Relaxed structures from a DFT study of Ti on Si's site at the Lomer edge dislocation in Si (Fd-3m)

They can include metastable forms and reference structures, such as a clean host or a free molecule. Learned potentials proposed many of the starting structures, and made any amorphous part.

The defect in the dipole's cell (Si559Ti, charge +2), relaxed in r2SCAN:
560
Lattice="19.118 -19.3038 -1.9265 19.1181 19.3038 1.9234 0 0 15.3992" pbc="T T T"
Si 19.188 -17.253 -0.003
Si 21.206 -15.87 -0.004
Si 17.379 -15.844 -0.003
Si 15.901 -11.674 0.002
Si 19.626 -11.744 -0.004
Si 23.467 -11.739 -0.005
Si 12.139 -11.535 0.021
Si 21.551 -10.351 -0.005
Si 25.449 -10.376 -0.004
Si 10.223 -10.265 0.001
Si 14.066 -10.28 -0.001
Si 17.79 -10.314 -0.001
Si 8.277 -6.463 -0.002
Si 12.118 -6.463 -0.002
Si 15.83 -6.303 -0.003
Si 19.532 -6.195 -0.002
Si 23.396 -6.176 -0.003
Si 27.352 -6.042 -0.004
Si 31.274 -6.035 -0.004
Si 10.197 -5.23 -0.002
Si 6.491 -5.018 -0.003
Si 13.903 -5.015 -0.003
Si 17.583 -4.812 -0.003
Si 21.398 -4.811 -0.002
Si 25.289 -4.752 -0.002
Si 33.327 -4.727 -0.008
Si 29.311 -4.574 -0.003
Si 9 -1.238 -0.002
Si 11.384 -1.237 -0.001
Si 5.399 -0.762 -0.003
Si 14.98 -0.761 -0.003
Si 1.521 -0.706 -0.005
Si 18.852 -0.711 -0.004
Si 22.717 -0.684 -0.001
Si 26.652 -0.597 0.013
Si 35.871 -0.647 -0.015
Si 31.907 -0.446 -0.048
Si 18.846 -18.598 1.922
Si 17.581 -14.489 1.922
Si 21.393 -14.5 1.921
Si 19.531 -13.109 1.922
Si 23.395 -13.14 1.921
Si 15.833 -12.99 1.923
Si 10.198 -8.993 1.932
Si 14.058 -8.997 1.924
Si 17.787 -8.98 1.924
Si 21.551 -8.961 1.921
Si 25.45 -8.941 1.921
Si 29.316 -8.931 1.921
Si 8.266 -7.737 1.924
Si 12.135 -7.736 1.923
Si 15.903 -7.613 1.922
Si 19.632 -7.561 1.923
Si 23.471 -7.577 1.921
Si 27.378 -7.49 1.921
Si 10.194 -3.986 1.923
Si 6.58 -3.716 1.922
Si 13.806 -3.715 1.922
Si 17.391 -3.456 1.921
Si 21.215 -3.441 1.922
Si 25.156 -3.362 1.927
Si 33.436 -3.306 1.9
Si 29.311 -3.11 1.921
Si 8.504 -2.473 1.922
Si 11.883 -2.472 1.923
Si 4.979 -2.097 1.922
Si 15.405 -2.093 1.922
Si 19.203 -2.052 1.923
Si 23.059 -2.031 1.927
Si 35.551 -2.005 1.912
Si 27.056 -1.927 1.939
Si 31.532 -1.837 1.891
Si 7.935 1.895 1.923
Si 12.452 1.897 1.923
Si 3.93 2.019 1.923
Si 16.456 2.022 1.923
Si 20.312 2.05 1.924
Si 24.106 2.087 1.929
Si 34.507 2.103 1.922
Si 27.625 2.476 1.947
Si 31 2.469 1.929
Si 10.194 3.11 1.923
Si 6.038 3.341 1.922
Si 14.35 3.343 1.923
Si 18.298 3.436 1.924
Si 22.125 3.451 1.928
Si 25.706 3.709 1.938
Si 32.914 3.732 1.919
Si 8.259 7.479 1.922
Si 12.137 7.481 1.922
Si 16.047 7.568 1.922
Si 19.894 7.559 1.921
Si 23.634 7.612 1.922
Si 10.197 8.922 1.922
Si 14.063 8.933 1.922
Si 17.965 8.956 1.921
Si 21.739 8.979 1.917
Si 25.486 8.982 1.901
Si 23.691 12.986 1.916
Si 16.106 13.146 1.921
Si 19.975 13.111 1.922
Si 18.107 14.501 1.921
Si 21.931 14.48 1.919
Si 29.315 3.988 1.986
Si 27.441 7.739 1.952
Si 19.199 -17.254 3.846
Si 21.214 -15.869 3.846
Si 17.392 -15.845 3.846
Si 15.9 -11.677 3.848
Si 19.629 -11.743 3.847
Si 23.469 -11.738 3.846
Si 12.142 -11.536 3.85
Si 21.552 -10.351 3.846
Si 25.45 -10.375 3.846
Si 10.204 -10.284 3.849
Si 14.066 -10.28 3.848
Si 17.789 -10.317 3.847
Si 8.272 -6.462 3.849
Si 12.117 -6.463 3.848
Si 15.829 -6.302 3.848
Si 19.532 -6.194 3.847
Si 23.394 -6.178 3.848
Si 27.352 -6.042 3.845
Si 31.276 -6.035 3.844
Si 10.195 -5.232 3.848
Si 6.488 -5.017 3.848
Si 13.902 -5.015 3.848
Si 17.583 -4.811 3.847
Si 21.398 -4.81 3.848
Si 33.323 -4.719 3.832
Si 29.313 -4.576 3.844
Si 9.002 -1.241 3.848
Si 11.385 -1.24 3.848
Si 5.407 -0.766 3.848
Si 14.979 -0.762 3.847
Si 1.539 -0.715 3.848
Si 18.851 -0.71 3.848
Si 22.723 -0.673 3.848
Si 35.899 -0.666 3.844
Si 26.663 -0.559 3.85
Si 31.963 -0.55 3.848
Si 7.542 0.545 3.848
Si 12.845 0.548 3.848
Si 3.599 0.666 3.848
Si 16.789 0.67 3.848
Si 20.662 0.708 3.849
Si 34.092 0.768 3.847
Si 10.196 4.571 3.848
Si 6.169 4.738 3.847
Si 14.223 4.74 3.848
Si 18.116 4.807 3.848
Si 21.931 4.814 3.85
Si 33.026 5.027 3.847
Si 8.233 6.032 3.848
Si 12.159 6.034 3.848
Si 16.114 6.168 3.849
Si 19.98 6.196 3.849
Si 17.959 10.349 3.846
Si 21.732 10.317 3.844
Si 25.481 10.278 3.836
Si 14.061 10.369 3.847
Si 16.037 11.739 3.845
Si 19.883 11.74 3.844
Si 23.628 11.666 3.836
Si 12.132 11.819 3.846
Si 22.116 15.838 3.845
Si 18.278 15.878 3.842
Si 20.302 17.248 3.844
Si 25.287 -4.755 3.85
Si 24.536 0.755 3.853
Si 28.128 1.226 3.858
Si 30.509 1.233 3.854
Si 25.607 5.024 3.853
Si 29.333 5.255 3.882
Si 23.682 6.308 3.852
Si 27.401 6.456 3.868
Si 31.252 6.483 3.858
Si 18.846 -18.597 5.771
Si 17.581 -14.489 5.771
Si 21.393 -14.5 5.772
Si 19.531 -13.11 5.772
Si 23.395 -13.14 5.772
Si 15.834 -12.99 5.772
Si 10.197 -8.993 5.766
Si 14.058 -8.997 5.773
Si 17.786 -8.981 5.771
Si 21.55 -8.963 5.772
Si 25.451 -8.941 5.772
Si 29.316 -8.93 5.772
Si 8.265 -7.736 5.775
Si 12.134 -7.736 5.774
Si 15.902 -7.613 5.773
Si 19.632 -7.562 5.771
Si 23.469 -7.58 5.772
Si 27.378 -7.489 5.772
Si 10.195 -3.986 5.773
Si 6.583 -3.718 5.774
Si 13.807 -3.715 5.773
Si 17.391 -3.457 5.772
Si 21.217 -3.438 5.772
Si 25.162 -3.353 5.771
Si 33.461 -3.342 5.771
Si 29.314 -3.119 5.771
Si 8.505 -2.474 5.773
Si 11.884 -2.472 5.773
Si 4.983 -2.098 5.774
Si 15.406 -2.093 5.772
Si 19.202 -2.053 5.772
Si 23.061 -2.026 5.772
Si 35.564 -2.019 5.77
Si 27.061 -1.91 5.771
Si 31.563 -1.903 5.771
Si 7.938 1.895 5.773
Si 12.451 1.897 5.773
Si 3.936 2.019 5.773
Si 16.453 2.022 5.772
Si 20.31 2.052 5.773
Si 24.104 2.092 5.773
Si 34.524 2.098 5.771
Si 27.627 2.471 5.773
Si 31.017 2.474 5.77
Si 10.195 3.11 5.773
Si 6.042 3.341 5.772
Si 14.347 3.343 5.773
Si 18.294 3.437 5.773
Si 22.12 3.456 5.773
Si 25.705 3.71 5.772
Si 32.932 3.725 5.771
Si 29.323 3.975 5.772
Si 8.26 7.479 5.773
Si 12.135 7.482 5.773
Si 16.04 7.571 5.774
Si 19.88 7.566 5.774
Si 23.612 7.627 5.774
Si 27.387 7.764 5.773
Si 10.197 8.924 5.773
Si 14.06 8.936 5.773
Si 17.955 8.962 5.775
Si 21.723 8.988 5.774
Si 25.458 9.01 5.773
Si 23.695 12.976 5.771
Si 19.976 13.108 5.77
Si 16.103 13.15 5.764
Si 18.108 14.503 5.768
Si 21.935 14.474 5.77
Si 19.188 -17.253 7.697
Si 21.206 -15.87 7.697
Si 17.379 -15.844 7.696
Si 15.901 -11.674 7.693
Si 19.625 -11.745 7.698
Si 23.467 -11.739 7.697
Si 12.139 -11.536 7.678
Si 21.55 -10.352 7.698
Si 25.45 -10.376 7.697
Si 10.223 -10.265 7.698
Si 14.066 -10.281 7.697
Si 17.789 -10.314 7.696
Si 8.276 -6.463 7.7
Si 12.118 -6.462 7.699
Si 15.83 -6.302 7.699
Si 19.532 -6.194 7.696
Si 23.394 -6.177 7.694
Si 27.352 -6.042 7.697
Si 31.275 -6.035 7.699
Si 10.197 -5.23 7.7
Si 6.49 -5.017 7.701
Si 13.903 -5.015 7.699
Si 17.584 -4.811 7.697
Si 21.398 -4.81 7.695
Si 25.287 -4.755 7.692
Si 33.323 -4.718 7.711
Si 29.313 -4.576 7.698
Si 9.003 -1.24 7.698
Si 11.385 -1.239 7.698
Si 5.407 -0.764 7.699
Si 14.979 -0.761 7.697
Si 1.538 -0.714 7.698
Si 18.851 -0.71 7.697
Si 22.723 -0.672 7.697
Si 35.899 -0.666 7.696
Si 26.664 -0.559 7.693
Si 31.964 -0.55 7.694
Si 7.542 0.546 7.698
Si 12.845 0.548 7.698
Si 3.599 0.667 7.698
Si 16.789 0.67 7.697
Si 20.662 0.708 7.696
Si 24.536 0.755 7.693
Si 34.092 0.768 7.695
Si 28.128 1.225 7.687
Si 30.509 1.233 7.686
Si 10.196 4.571 7.698
Si 6.169 4.738 7.698
Si 14.223 4.74 7.699
Si 18.116 4.807 7.698
Si 21.931 4.813 7.697
Si 25.607 5.024 7.691
Si 33.026 5.026 7.696
Si 29.334 5.255 7.661
Si 8.233 6.032 7.698
Si 12.159 6.034 7.698
Si 16.114 6.168 7.698
Si 19.98 6.195 7.698
Si 23.682 6.308 7.694
Si 27.401 6.455 7.678
Si 31.252 6.483 7.688
Si 21.73 10.32 7.702
Si 25.479 10.279 7.71
Si 14.061 10.372 7.699
Si 17.954 10.357 7.7
Si 19.88 11.745 7.701
Si 23.626 11.668 7.708
Si 12.133 11.822 7.698
Si 16.031 11.752 7.699
Si 22.121 15.834 7.697
Si 18.289 15.869 7.697
Si 20.309 17.243 7.696
Si 18.819 -18.591 9.624
Si 17.565 -14.491 9.623
Si 21.382 -14.502 9.623
Si 19.522 -13.111 9.624
Si 23.389 -13.141 9.623
Si 15.836 -12.979 9.621
Si 10.203 -8.996 9.627
Si 14.058 -9.001 9.623
Si 17.788 -8.98 9.621
Si 21.551 -8.96 9.621
Si 25.451 -8.94 9.621
Si 29.316 -8.931 9.622
Si 8.271 -7.736 9.627
Si 12.138 -7.736 9.625
Si 15.902 -7.615 9.623
Si 19.633 -7.56 9.621
Si 23.471 -7.577 9.621
Si 27.378 -7.489 9.621
Si 10.195 -3.983 9.624
Si 6.581 -3.713 9.625
Si 13.807 -3.713 9.623
Si 17.391 -3.456 9.622
Si 21.215 -3.441 9.621
Si 25.156 -3.361 9.615
Si 33.435 -3.305 9.643
Si 29.311 -3.11 9.622
Si 8.504 -2.471 9.624
Si 11.884 -2.47 9.624
Si 4.979 -2.094 9.625
Si 15.406 -2.092 9.622
Si 19.203 -2.052 9.622
Si 23.059 -2.031 9.616
Si 35.55 -2.003 9.63
Si 27.056 -1.927 9.604
Si 7.935 1.896 9.623
Si 12.452 1.897 9.623
Si 3.93 2.02 9.624
Si 16.456 2.022 9.623
Si 20.312 2.05 9.621
Si 24.106 2.087 9.617
Si 34.507 2.103 9.62
Si 27.625 2.475 9.599
Si 31 2.468 9.611
Si 10.195 3.11 9.623
Si 6.038 3.341 9.623
Si 14.35 3.343 9.623
Si 18.298 3.436 9.622
Si 22.125 3.45 9.618
Si 25.706 3.709 9.606
Si 32.914 3.732 9.624
Si 29.315 3.987 9.557
Si 8.26 7.479 9.623
Si 12.137 7.482 9.623
Si 16.047 7.57 9.624
Si 19.892 7.561 9.624
Si 23.633 7.613 9.624
Si 27.441 7.738 9.594
Si 10.198 8.923 9.623
Si 14.064 8.935 9.624
Si 17.963 8.96 9.624
Si 21.738 8.98 9.628
Si 25.486 8.981 9.644
Si 23.69 12.988 9.63
Si 19.973 13.114 9.626
Si 16.102 13.152 9.632
Si 18.106 14.506 9.628
Si 21.93 14.482 9.628
Si 31.531 -1.836 9.652
Si 19.091 -17.236 11.547
Si 21.152 -15.868 11.546
Si 17.249 -15.827 11.547
Si 15.907 -11.672 11.547
Si 19.628 -11.743 11.546
Si 23.468 -11.738 11.546
Si 12.148 -11.555 11.548
Si 21.552 -10.35 11.546
Si 25.45 -10.375 11.546
Si 10.227 -10.282 11.549
Si 14.067 -10.284 11.547
Si 17.793 -10.311 11.547
Si 8.278 -6.459 11.549
Si 12.121 -6.46 11.548
Si 15.83 -6.303 11.547
Si 19.532 -6.195 11.546
Si 23.396 -6.176 11.546
Si 27.352 -6.042 11.546
Si 31.274 -6.035 11.547
Si 10.199 -5.228 11.548
Si 6.491 -5.015 11.549
Si 13.905 -5.013 11.548
Si 17.584 -4.811 11.546
Si 21.398 -4.811 11.545
Si 25.289 -4.752 11.544
Si 29.311 -4.574 11.545
Si 9.001 -1.237 11.548
Si 11.384 -1.237 11.549
Si 14.981 -0.76 11.548
Si 18.852 -0.711 11.548
Si 22.717 -0.684 11.545
Si 26.652 -0.598 11.53
Si 7.536 0.547 11.548
Si 12.847 0.549 11.548
Si 3.586 0.669 11.549
Si 16.793 0.669 11.547
Si 20.667 0.704 11.543
Si 24.547 0.722 11.516
Si 28.106 1.183 11.48
Si 10.197 4.571 11.548
Si 6.164 4.738 11.548
Si 14.232 4.74 11.548
Si 18.137 4.804 11.549
Si 21.969 4.801 11.546
Si 25.657 5.008 11.538
Si 33.029 5.039 11.546
Si 8.231 6.032 11.548
Si 12.164 6.034 11.548
Si 16.127 6.166 11.549
Si 20.006 6.192 11.55
Si 27.507 6.422 11.516
Si 31.264 6.503 11.529
Si 21.732 10.322 11.547
Si 14.062 10.37 11.549
Si 17.96 10.35 11.55
Si 19.882 11.744 11.549
Si 12.133 11.82 11.549
Si 33.327 -4.727 11.55
Si 5.399 -0.761 11.55
Si 1.521 -0.704 11.553
Si 35.871 -0.646 11.556
Si 31.908 -0.446 11.591
Si 34.052 0.789 11.553
Si 30.45 1.391 11.62
Si 29.504 5.061 11.55
Si 23.718 6.308 11.559
Si 25.487 10.279 11.557
Si 16.038 11.739 11.551
Si 23.63 11.666 11.554
Si 22.113 15.845 11.551
Si 18.278 15.88 11.554
Si 20.299 17.253 11.551
Si 18.82 -18.593 13.47
Si 17.565 -14.49 13.47
Si 21.382 -14.501 13.469
Si 19.522 -13.111 13.469
Si 23.389 -13.141 13.469
Si 15.836 -12.978 13.474
Si 10.203 -8.996 13.471
Si 14.058 -9.001 13.472
Si 17.788 -8.98 13.473
Si 21.551 -8.96 13.471
Si 25.451 -8.94 13.471
Si 29.316 -8.931 13.471
Si 8.271 -7.737 13.471
Si 12.138 -7.736 13.471
Si 15.902 -7.615 13.472
Si 19.633 -7.56 13.472
Si 23.471 -7.577 13.471
Si 27.378 -7.489 13.471
Si 10.195 -3.983 13.473
Si 6.582 -3.714 13.473
Si 13.807 -3.713 13.473
Si 17.391 -3.457 13.471
Si 21.215 -3.443 13.471
Si 25.161 -3.357 13.471
Si 33.447 -3.321 13.471
Si 29.315 -3.113 13.471
Si 8.504 -2.471 13.473
Si 11.884 -2.47 13.473
Si 4.979 -2.096 13.473
Si 15.406 -2.093 13.472
Si 19.203 -2.054 13.472
Si 23.059 -2.033 13.471
Si 35.554 -2.014 13.47
Si 27.062 -1.919 13.471
Si 31.548 -1.863 13.471
Si 7.922 1.897 13.473
Si 12.458 1.898 13.473
Si 3.893 2.025 13.473
Si 16.477 2.023 13.472
Si 20.359 2.046 13.472
Si 24.164 2.006 13.473
Si 34.286 2.159 13.471
Si 27.785 2.347 13.473
Si 30.377 2.992 13.468
Si 10.192 3.112 13.473
Si 6.019 3.342 13.472
Si 14.361 3.343 13.473
Si 18.329 3.435 13.473
Si 22.188 3.451 13.473
Si 25.739 3.671 13.471
Si 32.627 3.798 13.471
Ti 27.996 4.807 13.473
Si 8.26 7.479 13.473
Si 12.137 7.481 13.473
Si 16.047 7.568 13.473
Si 19.893 7.559 13.473
Si 23.621 7.625 13.472
Si 27.442 7.712 13.473
Si 10.198 8.922 13.473
Si 14.064 8.933 13.473
Si 17.964 8.956 13.473
Si 21.729 8.989 13.472
Si 25.487 8.971 13.472
Si 23.69 12.99 13.472
Si 16.105 13.146 13.474
Si 19.975 13.112 13.473
Si 18.107 14.502 13.474
Si 21.93 14.483 13.473
Si 30.449 1.392 15.319
Si 7.536 0.546 15.398
Si 12.846 0.548 15.397
Si 3.586 0.668 15.397
Si 16.792 0.669 15.398
Si 20.667 0.704 15.401
Si 24.547 0.722 15.429
Si 34.052 0.788 15.389
Si 10.197 4.571 15.397
Si 6.164 4.737 15.397
Si 14.232 4.739 15.398
Si 18.137 4.804 15.397
Si 21.971 4.801 15.399
Si 25.657 5.007 15.404
Si 33.028 5.04 15.397
Si 29.504 5.065 15.393
Si 8.231 6.031 15.397
Si 12.164 6.033 15.397
Si 16.128 6.166 15.397
Si 20.007 6.19 15.395
Si 23.718 6.308 15.386
Si 27.507 6.423 15.43
Si 31.264 6.506 15.417
Si 17.96 10.349 15.397
Si 21.732 10.322 15.398
Si 25.486 10.278 15.388
Si 14.062 10.369 15.397
Si 16.037 11.739 15.397
Si 19.882 11.743 15.397
Si 23.63 11.666 15.39
Si 12.132 11.82 15.397
Si 22.114 15.842 15.397
Si 18.282 15.874 15.397
Si 20.3 17.248 15.396
Si 28.106 1.184 15.465
